Relaxed structures from a DFT study of CHCCCHCHC adsorbed on Al/Ir-terminated IrAl(110)

They can include metastable forms and reference structures, such as a clean host or a free molecule. Learned potentials proposed many of the starting structures, and made any amorphous part.

A slab (Al32C6H3Ir32), relaxed in rev-vdW-DF2 with the first 32 atoms held:
73
Lattice="10.4141 0 0 -3.4714 9.8185 0 0 0 22.5" pbc="T T F"
Ir 0.868 1.227 6
Al 3.471 1.227 6
Ir 6.075 1.227 6
Al 8.678 1.227 6
Al 0 3.682 6
Ir 2.603 3.682 6
Al 5.207 3.682 6
Ir 7.81 3.682 6
Ir -0.868 6.136 6
Al 1.736 6.136 6
Ir 4.339 6.136 6
Al 6.943 6.136 6
Al -1.736 8.591 6
Ir 0.868 8.591 6
Al 3.471 8.591 6
Ir 6.075 8.591 6
Al 0 0 8.126
Ir 2.603 0 8.126
Al 5.207 0 8.126
Ir 7.81 0 8.126
Ir -0.868 2.455 8.126
Al 1.736 2.455 8.126
Ir 4.339 2.455 8.126
Al 6.943 2.455 8.126
Al -1.736 4.909 8.126
Ir 0.868 4.909 8.126
Al 3.471 4.909 8.126
Ir 6.075 4.909 8.126
Ir -2.603 7.364 8.126
Al 0 7.364 8.126
Ir 2.603 7.364 8.126
Al 5.207 7.364 8.126
Ir 0.876 1.218 10.207
Ir 6.044 1.238 10.203
Al 8.669 1.218 10.245
Ir 2.617 3.675 10.214
Al 5.208 3.683 10.244
Ir 4.379 6.149 10.21
Ir 0.845 8.596 10.203
Al 3.464 8.623 10.241
Ir 6.098 8.567 10.228
Al 3.456 1.207 10.283
Al 0.006 3.667 10.268
Ir 7.776 3.704 10.25
Ir -0.86 6.134 10.252
Al 1.716 6.146 10.271
Al 6.954 6.132 10.281
Al -1.736 8.585 10.262
Ir 2.584 7.456 12.245
Ir 7.818 0.021 12.263
Ir 9.561 2.393 12.261
Ir 4.38 2.466 12.276
Ir 0.87 4.848 12.321
Al 3.431 5.12 12.282
Ir -0.915 9.762 12.299
Ir 7.802 7.212 12.397
Al 5.202 0.038 12.516
Al 6.994 2.39 12.544
Al -1.663 4.803 12.517
Ir 6.101 4.795 12.489
Al -0.002 7.315 12.536
Al 5.103 7.484 12.547
Al 6.928 9.768 12.523
Al 1.719 2.375 12.597
C 6.539 6.458 13.749
C 3.669 3.676 13.776
C 2.3 4.091 13.893
C 4.801 4.503 14.17
H 2.051 4.689 14.782
C 5.944 6.414 15.001
C 5.015 5.364 15.232
H 6.14 7.19 15.748
H 4.445 5.295 16.164

A slab (Al32C6H3Ir32), relaxed in rev-vdW-DF2 with the first 32 atoms held:
73
Lattice="10.4141 0 0 -3.4714 9.8185 0 0 0 22.5" pbc="T T F"
Ir 0.868 1.227 6
Al 3.471 1.227 6
Ir 6.075 1.227 6
Al 8.678 1.227 6
Al 0 3.682 6
Ir 2.603 3.682 6
Al 5.207 3.682 6
Ir 7.81 3.682 6
Ir -0.868 6.136 6
Al 1.736 6.136 6
Ir 4.339 6.136 6
Al 6.943 6.136 6
Al -1.736 8.591 6
Ir 0.868 8.591 6
Al 3.471 8.591 6
Ir 6.075 8.591 6
Al 0 0 8.126
Ir 2.603 0 8.126
Al 5.207 0 8.126
Ir 7.81 0 8.126
Ir -0.868 2.455 8.126
Al 1.736 2.455 8.126
Ir 4.339 2.455 8.126
Al 6.943 2.455 8.126
Al -1.736 4.909 8.126
Ir 0.868 4.909 8.126
Al 3.471 4.909 8.126
Ir 6.075 4.909 8.126
Ir -2.603 7.364 8.126
Al 0 7.364 8.126
Ir 2.603 7.364 8.126
Al 5.207 7.364 8.126
Ir 0.865 1.208 10.216
Ir 2.629 3.688 10.204
Ir 7.833 3.675 10.214
Ir -0.86 6.138 10.192
Ir 4.344 6.136 10.198
Al 6.946 6.117 10.234
Al 1.738 6.162 10.226
Ir 6.045 8.581 10.186
Al 3.469 1.233 10.275
Ir 6.072 1.209 10.269
Al 8.666 1.234 10.266
Al 0.01 3.701 10.279
Al 5.224 3.682 10.281
Al -1.725 8.562 10.258
Ir 0.837 8.638 10.283
Al 3.467 8.601 10.325
Ir 9.523 2.478 12.303
Ir 6.096 4.937 12.277
Ir 0.898 5.022 12.261
Ir 2.587 7.303 12.285
Ir 7.796 7.276 12.25
Al 6.975 9.611 12.266
Ir 2.523 0.11 12.414
Ir 7.882 0.166 12.418
Ir 4.221 2.49 12.351
Al 1.676 2.664 12.449
Al 6.885 2.517 12.47
Al -1.694 4.903 12.536
Al -0.033 7.427 12.527
Al 5.166 7.355 12.476
Al 3.495 4.928 12.558
Al 1.952 9.692 12.668
C 4.041 0.778 13.669
C -0.125 1.205 13.818
C 9.301 0.251 14.006
C 1.35 1.113 13.99
C 3.609 1.732 14.612
C 2.174 1.849 14.821
H 5.901 9.324 14.815
H 4.3 2.192 15.324
H 1.77 2.5 15.603

A slab (Al32C6H3Ir32), relaxed in rev-vdW-DF2 with the first 32 atoms held:
73
Lattice="10.4141 0 0 -3.4714 9.8185 0 0 0 22.5" pbc="T T F"
Ir 0.868 1.227 6
Al 3.471 1.227 6
Ir 6.075 1.227 6
Al 8.678 1.227 6
Al 0 3.682 6
Ir 2.603 3.682 6
Al 5.207 3.682 6
Ir 7.81 3.682 6
Ir -0.868 6.136 6
Al 1.736 6.136 6
Ir 4.339 6.136 6
Al 6.943 6.136 6
Al -1.736 8.591 6
Ir 0.868 8.591 6
Al 3.471 8.591 6
Ir 6.075 8.591 6
Al 0 0 8.126
Ir 2.603 0 8.126
Al 5.207 0 8.126
Ir 7.81 0 8.126
Ir -0.868 2.455 8.126
Al 1.736 2.455 8.126
Ir 4.339 2.455 8.126
Al 6.943 2.455 8.126
Al -1.736 4.909 8.126
Ir 0.868 4.909 8.126
Al 3.471 4.909 8.126
Ir 6.075 4.909 8.126
Ir -2.603 7.364 8.126
Al 0 7.364 8.126
Ir 2.603 7.364 8.126
Al 5.207 7.364 8.126
Ir 6.068 1.22 10.196
Ir 0.812 1.266 10.226
Ir 2.616 3.697 10.192
Ir -0.864 6.145 10.196
Ir 4.375 6.111 10.233
Al 1.752 6.167 10.244
Ir 0.821 8.624 10.242
Al 3.448 8.566 10.244
Ir 6.064 8.575 10.193
Al 3.449 1.236 10.273
Al 8.665 1.183 10.278
Ir 7.887 3.628 10.288
Al 0.036 3.709 10.279
Al 5.23 3.683 10.266
Al 6.95 6.115 10.266
Al -1.751 8.61 10.273
Ir 2.493 0.078 12.321
Ir 4.355 2.46 12.261
Ir 6.098 4.893 12.34
Ir 0.91 5.005 12.266
Ir 7.81 7.349 12.261
Ir 2.575 7.385 12.281
Ir 4.262 9.748 12.266
Al 6.874 2.334 12.425
Al -1.643 5.016 12.425
Ir -0.745 2.366 12.473
Al 1.882 2.677 12.46
Al 3.514 4.964 12.547
Al 5.17 7.305 12.546
Al 6.782 9.608 12.461
Al -0.016 7.445 12.561
Al 1.653 9.805 12.56
C 0.974 1.154 13.507
C 7.22 4.113 13.924
C 8.349 3.301 13.951
C 9.357 2.596 14.494
C 0.831 1.265 14.904
H 6.848 4.393 14.919
C -0.235 2.02 15.425
H 1.547 0.767 15.566
H -0.403 2.147 16.497

A slab (Al32C6H3Ir32), relaxed in rev-vdW-DF2 with the first 32 atoms held:
73
Lattice="10.4141 0 0 -3.4714 9.8185 0 0 0 22.5" pbc="T T F"
Ir 0.868 1.227 6
Al 3.471 1.227 6
Ir 6.075 1.227 6
Al 8.678 1.227 6
Al 0 3.682 6
Ir 2.603 3.682 6
Al 5.207 3.682 6
Ir 7.81 3.682 6
Ir -0.868 6.136 6
Al 1.736 6.136 6
Ir 4.339 6.136 6
Al 6.943 6.136 6
Al -1.736 8.591 6
Ir 0.868 8.591 6
Al 3.471 8.591 6
Ir 6.075 8.591 6
Al 0 0 8.126
Ir 2.603 0 8.126
Al 5.207 0 8.126
Ir 7.81 0 8.126
Ir -0.868 2.455 8.126
Al 1.736 2.455 8.126
Ir 4.339 2.455 8.126
Al 6.943 2.455 8.126
Al -1.736 4.909 8.126
Ir 0.868 4.909 8.126
Al 3.471 4.909 8.126
Ir 6.075 4.909 8.126
Ir -2.603 7.364 8.126
Al 0 7.364 8.126
Ir 2.603 7.364 8.126
Al 5.207 7.364 8.126
Al 3.456 1.197 10.244
Ir 6.071 1.218 10.196
Ir 0.833 1.252 10.233
Ir 2.591 3.666 10.193
Ir -0.861 6.143 10.196
Ir 4.394 6.097 10.226
Al -1.712 8.616 10.244
Ir 0.915 8.558 10.242
Ir 6.086 8.607 10.192
Al 8.672 1.249 10.266
Al -0.023 3.681 10.266
Al 5.17 3.655 10.278
Ir 7.734 3.736 10.288
Al 1.758 6.128 10.273
Al 6.956 6.18 10.279
Al 3.487 8.572 10.273
Ir 7.811 0.015 12.261
Ir 4.299 2.358 12.266
Ir 9.524 2.47 12.34
Ir 0.854 4.903 12.261
Ir 2.714 7.285 12.321
Ir -2.526 7.435 12.266
Ir -0.838 9.798 12.281
Al 6.852 2.349 12.425
Al -1.666 5.031 12.424
Al 0.038 0.058 12.546
Al 1.694 2.399 12.546
Al 3.326 4.687 12.461
Ir 5.951 4.997 12.473
Al 5.368 7.575 12.461
Al 0.083 7.376 12.56
Al 1.752 9.736 12.56
C 4.234 6.211 13.508
C 8.409 3.261 13.924
C 7.273 4.063 13.95
C 6.27 4.776 14.493
H 8.789 2.993 14.919
C 4.384 6.109 14.905
C 5.452 5.356 15.425
H 3.674 6.614 15.568
H 5.626 5.235 16.497

A slab (Al32C6H3Ir32), relaxed in rev-vdW-DF2 with the first 32 atoms held:
73
Lattice="10.4141 0 0 -3.4714 9.8185 0 0 0 22.5" pbc="T T F"
Ir 0.868 1.227 6
Al 3.471 1.227 6
Ir 6.075 1.227 6
Al 8.678 1.227 6
Al 0 3.682 6
Ir 2.603 3.682 6
Al 5.207 3.682 6
Ir 7.81 3.682 6
Ir -0.868 6.136 6
Al 1.736 6.136 6
Ir 4.339 6.136 6
Al 6.943 6.136 6
Al -1.736 8.591 6
Ir 0.868 8.591 6
Al 3.471 8.591 6
Ir 6.075 8.591 6
Al 0 0 8.126
Ir 2.603 0 8.126
Al 5.207 0 8.126
Ir 7.81 0 8.126
Ir -0.868 2.455 8.126
Al 1.736 2.455 8.126
Ir 4.339 2.455 8.126
Al 6.943 2.455 8.126
Al -1.736 4.909 8.126
Ir 0.868 4.909 8.126
Al 3.471 4.909 8.126
Ir 6.075 4.909 8.126
Ir -2.603 7.364 8.126
Al 0 7.364 8.126
Ir 2.603 7.364 8.126
Al 5.207 7.364 8.126
Ir 0.842 1.246 10.246
Al 3.483 1.221 10.246
Ir 6.123 1.2 10.22
Ir 7.849 3.648 10.237
Ir 2.583 3.696 10.214
Ir 4.342 6.135 10.194
Al 6.947 6.142 10.234
Ir 0.879 8.575 10.213
Al 3.472 8.575 10.247
Ir 6.041 8.6 10.214
Al 8.699 1.224 10.262
Al 0.012 3.682 10.276
Al 5.199 3.677 10.253
Ir -0.824 6.107 10.255
Al 1.752 6.157 10.268
Al -1.724 8.578 10.263
Ir 6.084 4.925 12.246
Ir -2.589 7.332 12.248
Ir 4.355 2.408 12.255
Ir 2.681 7.392 12.266
Ir -0.796 9.784 12.27
Ir 7.93 0.073 12.385
Ir 1.052 4.822 12.352
Al 8.587 4.912 12.417
Ir -0.734 2.394 12.505
Al 1.846 2.363 12.535
Al 6.83 2.526 12.463
Al 3.576 4.881 12.497
Al 5.253 7.378 12.533
Al -3.327 9.732 12.492
Al 1.778 9.81 12.505
Al -0.037 7.394 12.75
C 8.282 1.427 13.748
C -0.119 4.805 14.071
C -0.892 3.675 14.181
C 0.456 6.039 14.215
C 8.018 2.037 14.996
H 1.221 6.211 14.982
C 8.676 3.235 15.24
H 7.313 1.591 15.703
H 8.549 3.813 16.159
